Relaxed structures: P21/c La2SiO5(010) on Fdd2 PtF4(100)

2 cells of La2SiO5(010) on 5 of PtF4(100), with [100] along [010]; the film is strained by +4.5% and +3.0% in the plane and −5.0% along its normal. The learned potential PET-MAD placed the film on the substrate, for up to three pairs of terminations. DFT then relaxed up to 6 Å on each side of the interface, with the rest of the substrate held and the rest of the film rigid, and the same atoms of each slab alone.

The interface (160 F, 40 La, 100 O, 40 Pt and 20 Si atoms), relaxed in r2SCAN+rVV10:
360
Lattice="0 9.5955 0 -13.8341 4.7977 0 0 0 50.4" pbc="T T F"
F -10.694 4.91 7.054
F -5.16 4.91 7.054
F -13.461 9.708 7.054
F -7.927 9.708 7.054
F -2.393 9.708 7.054
F -3.854 2.529 7.332
F -12.155 7.327 7.332
F -6.621 7.327 7.332
F -1.087 7.327 7.332
F -9.388 12.124 7.332
F -13.792 4.893 8.134
F -8.258 4.893 8.134
F -2.725 4.893 8.134
F -11.025 9.69 8.134
F -5.491 9.69 8.134
Pt -9.887 3.958 8.431
Pt -4.353 3.958 8.431
Pt -12.653 8.756 8.431
Pt -7.12 8.756 8.431
Pt -1.586 8.756 8.431
F -6.177 3.02 8.817
F -0.644 3.02 8.817
F -8.944 7.818 8.817
F -3.41 7.818 8.817
F -11.711 12.615 8.817
F -10.517 5.491 9.597
F -4.983 5.491 9.597
F -13.284 10.289 9.597
F -7.75 10.289 9.597
F -2.216 10.289 9.597
F -3.438 2.948 9.893
F -11.738 7.746 9.893
F -6.205 7.746 9.893
F -0.671 7.746 9.893
F -8.972 12.543 9.893
Pt -1.592 2.362 10.454
Pt -9.892 7.16 10.454
Pt -4.358 7.16 10.454
Pt -12.659 11.957 10.454
Pt -7.125 11.957 10.454
F -13.815 6.448 11.125
F -8.282 6.447 11.125
F -2.748 6.447 11.125
F -11.048 11.245 11.125
F -5.515 11.245 11.125
F -6.883 4.066 11.521
F -1.35 4.066 11.521
F -9.65 8.864 11.521
F -4.117 8.864 11.521
F -12.417 13.662 11.521
F -9.748 4.084 11.89
F -4.215 4.084 11.89
F -12.515 8.882 11.89
F -6.981 8.882 11.89
F -1.448 8.882 11.89
F -2.758 1.687 11.97
F -11.058 6.484 11.97
F -5.525 6.484 11.97
F -13.825 11.282 11.97
F -8.291 11.282 11.97
Pt -11.097 4.798 12.978
Pt -5.563 4.798 12.978
Pt -0.029 4.798 12.978
Pt -8.33 9.595 12.978
Pt -2.796 9.595 12.978
F -1.521 0.803 14.116
F -8.438 3.202 14.148
F -5.652 3.212 14.146
F -2.905 3.202 14.148
F -0.119 3.212 14.146
F -12.569 5.611 14.118
F -9.822 5.601 14.116
F -7.036 5.611 14.118
F -4.288 5.601 14.116
F -1.502 5.611 14.118
F -11.205 7.999 14.148
F -8.419 8.01 14.146
F -5.671 7.999 14.148
F -2.886 8.01 14.146
F -0.138 7.999 14.148
F -12.588 10.398 14.116
F -9.803 10.409 14.118
F -7.055 10.398 14.116
F -4.269 10.409 14.118
F -11.186 12.807 14.146
Pt -4.18 2.399 15.287
Pt -12.48 7.197 15.287
Pt -6.946 7.197 15.287
Pt -1.413 7.197 15.287
Pt -9.713 11.994 15.287
F -2.905 1.596 16.425
F -0.119 1.586 16.427
F -11.205 6.394 16.425
F -8.419 6.384 16.427
F -5.671 6.394 16.425
F -2.886 6.384 16.427
F -0.138 6.394 16.425
F -11.186 11.181 16.427
F -8.438 11.192 16.425
F -5.652 11.181 16.427
F -9.803 3.985 16.455
F -7.055 3.995 16.457
F -4.269 3.985 16.455
F -1.521 3.995 16.457
F -12.569 8.783 16.455
F -9.822 8.793 16.457
F -7.036 8.783 16.455
F -4.288 8.793 16.457
F -1.502 8.783 16.455
F -12.588 13.591 16.457
Pt -8.33 4.798 17.596
Pt -2.796 4.798 17.596
Pt -11.097 9.595 17.596
Pt -5.563 9.595 17.596
Pt -0.029 9.595 17.596
F -1.502 0.813 18.736
F -12.588 5.601 18.734
F -9.803 5.611 18.736
F -7.055 5.601 18.734
F -4.269 5.611 18.736
F -1.521 5.601 18.734
F -12.569 10.409 18.736
F -9.822 10.398 18.734
F -7.036 10.409 18.736
F -4.288 10.398 18.734
F -8.419 3.212 18.764
F -5.671 3.202 18.766
F -2.886 3.212 18.764
F -0.138 3.202 18.766
F -11.186 8.01 18.764
F -8.438 7.999 18.766
F -5.652 8.01 18.764
F -2.905 7.999 18.766
F -0.119 8.01 18.764
F -11.205 12.797 18.766
Pt -1.413 2.399 19.904
Pt -9.713 7.197 19.904
Pt -4.18 7.197 19.904
Pt -12.48 11.994 19.904
Pt -6.946 11.994 19.904
F -2.987 1.614 20.915
F -4.48 4.132 20.895
F -9.736 3.826 21.011
F -7.061 4.01 21.028
F -11.126 6.131 20.998
F -8.425 6.416 21.012
F -5.635 6.431 21.047
F -2.893 6.439 21.04
F -0.165 6.411 21.007
F -6.94 8.687 20.952
F -9.638 8.814 20.986
F -12.698 8.866 21.015
F -8.34 11.033 21.039
F -11.215 11.18 21.02
F -5.662 11.164 20.985
F -0.161 1.604 21.058
F -1.47 3.992 21.078
F -4.274 8.782 21.107
F -1.679 8.996 21.069
F -12.484 13.509 21.146
Pt -10.907 4.622 22.243
Pt -5.625 4.792 22.229
Pt -0.033 4.889 22.225
Pt -8.126 9.454 22.19
Pt -2.935 9.763 22.23
F -3.224 3.331 22.784
F -10.919 8.033 22.765
F -8.313 3.295 23.13
F -0.189 8.1 23.096
F -5.728 3.199 23.222
F -9.57 5.49 23.211
F -5.613 7.835 23.188
F -6.809 10.263 23.244
F -12.565 10.574 23.245
F -1.787 1.319 23.377
F -12.283 5.541 23.422
F -4.301 5.553 23.357
F -13.715 8.089 23.408
F -1.405 5.8 23.521
F -9.406 10.317 23.455
F -8.182 7.936 23.573
F -2.925 8.289 23.597
F -6.884 5.491 23.731
F -4.229 10.542 23.668
F -10.798 12.708 23.678
Pt -11.995 7.366 24.201
Pt -3.166 2.491 24.451
Pt -1.319 7.555 24.543
Pt -9.036 11.912 24.582
Pt -6.646 7.226 24.68
F -1.985 3.833 25.109
F -10.391 6.771 25.07
F -11.624 9.043 25.056
F -1.297 9.27 25.406
F -7.373 11.479 25.398
O -4.575 3.437 25.506
F -6.409 8.944 25.507
F -13.768 11.479 25.52
F -5.031 6.671 25.618
F -9.034 3.87 25.746
O -13.047 6.73 25.73
O -9.573 10.629 26.085
F -2.753 1.634 26.182
O -2.389 7.302 26.231
La -4.05 9.152 26.246
La -11.54 11.74 26.428
O -7.481 6.762 26.521
O -12.726 13.71 26.648
La -3.12 5.245 26.734
Si -5.244 2.831 26.943
Si -12.588 5.708 26.896
La -10.021 8.287 26.928
O -5.494 10.845 27.002
O -0.853 4.553 27.335
O -11.861 9.527 27.547
O -6.559 3.57 27.598
O -11.131 6.015 27.55
Si -6.796 7.518 27.907
O -4.07 3.261 27.976
O -5.249 8.058 27.959
O -7.81 8.793 28.015
La -7.895 11.089 27.989
O -13.721 5.978 28.079
La -0.851 8.475 28.178
Si -13.357 9.699 28.211
O -2.803 9.815 28.236
O -9.934 12.496 28.224
La -8.914 5.071 28.367
O -13.25 11.329 28.478
La -1.768 2.603 28.554
O -2.99 5.201 29.082
O -6.97 6.401 29.072
O -9.922 7.42 29.176
O -13.473 8.742 29.513
La -4.429 9.551 29.892
La -5.391 3.782 30.024
O -9.537 10.044 29.985
O -6.372 11.201 29.99
La -11.367 11.982 30.047
La -12.272 6.252 30.088
O -2.541 7.67 30.051
O -13.251 13.623 30.107
Si -2.887 6.109 30.399
Si -9.806 8.478 30.392
O -3.491 2.328 30.468
O -10.418 4.732 30.464
O -0.916 2.045 30.736
O -7.857 4.462 30.661
O -4.278 5.872 31.244
O -11.195 8.271 31.244
O -1.702 5.655 31.456
O -8.619 8.053 31.456
Si -2.321 1.954 31.56
Si -9.238 4.352 31.56
O -5.785 8.777 31.828
O -12.702 11.176 31.828
La -0.77 7.941 31.861
O -2.63 9.968 31.926
La -7.688 10.34 31.861
O -9.547 12.367 31.926
La -6.728 6.495 31.978
La -13.645 8.894 31.978
O -5.699 4.145 32.659
O -12.616 6.544 32.659
O -2.243 2.945 32.834
O -9.16 5.344 32.834
La -3.27 5.295 33.513
La -10.187 7.693 33.513
La -4.23 9.14 33.631
O -6.087 11.168 33.565
La -11.147 11.539 33.631
O -13.004 13.567 33.565
O -2.327 7.579 33.663
O -9.244 9.977 33.663
Si -5.779 3.152 33.933
Si -12.696 5.551 33.933
O -5.161 6.854 34.035
O -12.078 9.252 34.035
O -0.82 4.673 34.248
O -7.737 7.072 34.248
O -4.4 3.315 34.81
O -11.317 5.714 34.81
O -0.06 1.131 35.019
O -6.977 3.53 35.019
Si -6.357 7.232 35.124
Si -13.274 9.631 35.124
La -0.992 8.439 35.424
O -2.894 10.004 35.393
La -7.909 10.838 35.424
O -9.811 12.403 35.393
La -1.95 2.688 35.541
La -8.868 5.086 35.541
O -6.046 8.812 35.49
O -12.964 11.211 35.49
O -2.977 5.041 36.222
O -9.894 7.44 36.222
O -6.435 6.241 36.397
O -13.352 8.639 36.397
La -5.409 3.889 37.079
La -12.326 6.287 37.079
O -2.587 7.612 37.129
O -9.504 10.011 37.129
La -4.45 9.639 37.196
O -6.353 11.201 37.225
La -11.367 12.037 37.196
O -13.27 13.6 37.225
Si -2.897 6.032 37.496
Si -9.815 8.431 37.496
O -3.517 2.332 37.6
O -10.434 4.731 37.6
O -0.941 2.115 37.813
O -7.858 4.514 37.813
O -4.283 5.907 38.36
O -11.2 8.306 38.36
O -1.718 5.663 38.571
O -8.634 8.062 38.571
Si -2.322 1.91 38.67
Si -9.239 4.309 38.67
La -0.732 7.942 39.02
O -5.781 8.796 39.004
La -7.649 10.341 39.02
O -12.698 11.194 39.004
La -6.742 6.556 39.08
La -13.659 8.955 39.08
O -2.681 9.963 39.081
O -9.598 12.361 39.081
O -5.637 4.13 39.798
O -12.555 6.529 39.798
O -2.179 2.909 39.925
O -9.096 5.308 39.925
La -3.355 5.346 40.549
La -10.272 7.745 40.549
O -5.97 11.162 40.766
O -12.887 13.561 40.766
O -2.238 7.625 40.929
O -9.155 10.024 40.929
Si -5.643 3.168 41.116
Si -12.56 5.567 41.116
La -4.311 9.188 41.055
La -11.228 11.587 41.055
O -0.99 4.849 41.159
O -7.907 7.247 41.159
O -5.314 6.887 41.288
O -12.232 9.286 41.288
O -4.197 3.405 41.851
O -11.114 5.804 41.851
O -0.007 1.046 42.105
O -6.924 3.444 42.105
Si -6.644 7.323 42.233
Si -13.561 9.722 42.233
La -1.832 2.54 42.3
La -8.749 4.939 42.3
La -0.923 8.471 42.576
O -6.335 8.886 42.597
O -2.684 9.928 42.6
La -7.84 10.87 42.576
O -13.252 11.285 42.597
O -9.601 12.327 42.6
O -0.191 3.882 43.354
O -7.108 6.281 43.354

The strained slab of P21/c La2SiO5(010) alone (40 La, 100 O and 20 Si atoms), relaxed in r2SCAN+rVV10:
160
Lattice="0 9.5955 0 -13.8341 4.7977 0 0 0 30.72" pbc="T T F"
O -4.948 4.027 6.517
O -11.865 6.425 6.517
O -2.475 7.572 7.311
O -9.392 9.971 7.312
O -5.727 11.025 7.288
O -12.644 13.423 7.288
La -4.246 9.043 7.351
La -11.163 11.442 7.351
Si -5.419 2.996 7.649
Si -12.336 5.395 7.649
La -3.321 5.378 7.575
La -10.238 7.777 7.575
O -5.154 6.881 7.802
O -12.071 9.279 7.801
O -0.962 4.504 8.025
O -7.879 6.903 8.025
O -6.749 3.444 8.588
O -13.666 5.842 8.588
O -4.157 3.076 8.723
O -11.074 5.474 8.723
Si -6.445 7.156 8.781
La -0.851 8.347 8.836
Si -13.362 9.555 8.78
La -7.768 10.746 8.836
O -2.87 9.913 8.954
O -9.787 12.312 8.954
O -6.138 8.758 9.137
O -13.054 11.156 9.137
La -1.795 2.587 9.35
La -8.712 4.986 9.35
O -2.982 5.021 9.955
O -9.899 7.42 9.955
O -6.458 6.201 10.103
O -13.374 8.599 10.102
La -5.33 3.773 10.805
La -12.247 6.172 10.805
O -2.49 7.565 10.798
O -9.408 9.964 10.798
La -4.426 9.587 10.859
O -6.288 11.127 10.888
La -11.343 11.986 10.859
O -13.205 13.525 10.887
Si -2.84 6.018 11.215
Si -9.757 8.417 11.215
O -3.443 2.265 11.313
O -10.36 4.664 11.314
O -0.874 2.022 11.53
O -7.791 4.421 11.53
O -4.218 5.814 12.076
O -11.136 8.213 12.076
O -1.642 5.597 12.288
O -8.559 7.996 12.288
Si -2.262 1.896 12.392
Si -9.179 4.295 12.392
La -0.711 7.883 12.693
O -5.725 8.719 12.661
La -7.628 10.282 12.693
O -12.642 11.118 12.661
La -6.668 6.437 12.81
La -13.585 8.836 12.81
O -2.571 9.911 12.758
O -9.488 12.309 12.758
O -5.639 4.087 13.492
O -12.556 6.486 13.492
O -2.184 2.887 13.666
O -9.101 5.286 13.666
La -3.211 5.237 14.345
La -10.128 7.636 14.345
O -6.028 11.11 14.397
O -12.945 13.509 14.397
O -2.268 7.521 14.495
La -4.17 9.082 14.463
O -9.185 9.919 14.495
La -11.087 11.481 14.463
Si -5.72 3.095 14.765
Si -12.637 5.493 14.765
O -5.102 6.796 14.867
O -12.019 9.195 14.867
O -0.761 4.615 15.08
O -7.678 7.014 15.08
O -4.341 3.257 15.642
O -11.258 5.656 15.642
O 0 1.074 15.851
O -6.917 3.472 15.851
Si -6.298 7.174 15.956
Si -13.215 9.573 15.956
O -2.835 9.946 16.225
O -9.752 12.345 16.225
La -0.932 8.381 16.256
O -5.987 8.755 16.322
La -7.849 10.78 16.256
O -12.904 11.153 16.322
La -1.891 2.63 16.373
La -8.808 5.029 16.373
O -2.918 4.984 17.054
O -9.835 7.382 17.054
O -6.375 6.183 17.229
O -13.292 8.582 17.229
La -5.35 3.831 17.911
La -12.267 6.229 17.911
O -2.528 7.554 17.961
La -4.391 9.581 18.028
O -9.445 9.953 17.961
La -11.308 11.979 18.028
O -6.293 11.143 18.058
O -13.21 13.542 18.058
Si -2.838 5.974 18.328
Si -9.755 8.373 18.328
O -3.457 2.274 18.432
O -10.374 4.673 18.432
O -0.881 2.057 18.645
O -7.798 4.456 18.645
O -4.223 5.849 19.192
O -11.14 8.248 19.192
O -1.658 5.605 19.403
O -8.575 8.004 19.403
Si -2.262 1.852 19.503
Si -9.179 4.251 19.503
O -5.721 8.738 19.836
O -12.639 11.136 19.836
La -6.683 6.498 19.912
La -0.673 7.884 19.852
La -13.6 8.897 19.912
O -2.622 9.905 19.913
La -7.59 10.283 19.852
O -9.539 12.303 19.913
O -5.578 4.072 20.63
O -12.495 6.471 20.63
O -2.119 2.851 20.758
O -9.036 5.25 20.758
La -3.296 5.288 21.381
La -10.213 7.687 21.381
O -5.911 11.105 21.598
O -12.828 13.504 21.598
O -2.179 7.568 21.762
O -9.096 9.966 21.762
Si -5.584 3.11 21.948
Si -12.501 5.509 21.948
La -4.252 9.13 21.887
La -11.169 11.529 21.887
O -0.931 4.791 21.991
O -7.848 7.19 21.991
O -5.255 6.829 22.12
O -12.172 9.228 22.12
O -4.137 3.347 22.683
O -11.054 5.746 22.683
O -6.865 3.386 22.937
O -13.782 5.785 22.937
La -1.773 2.482 23.132
La -8.69 4.881 23.132
Si -6.585 7.265 23.065
Si -13.502 9.664 23.065
La -0.864 8.413 23.408
O -6.276 8.828 23.429
O -2.625 9.87 23.433
La -7.781 10.812 23.408
O -13.193 11.227 23.429
O -9.542 12.269 23.433
O -0.132 3.824 24.186
O -7.049 6.223 24.186
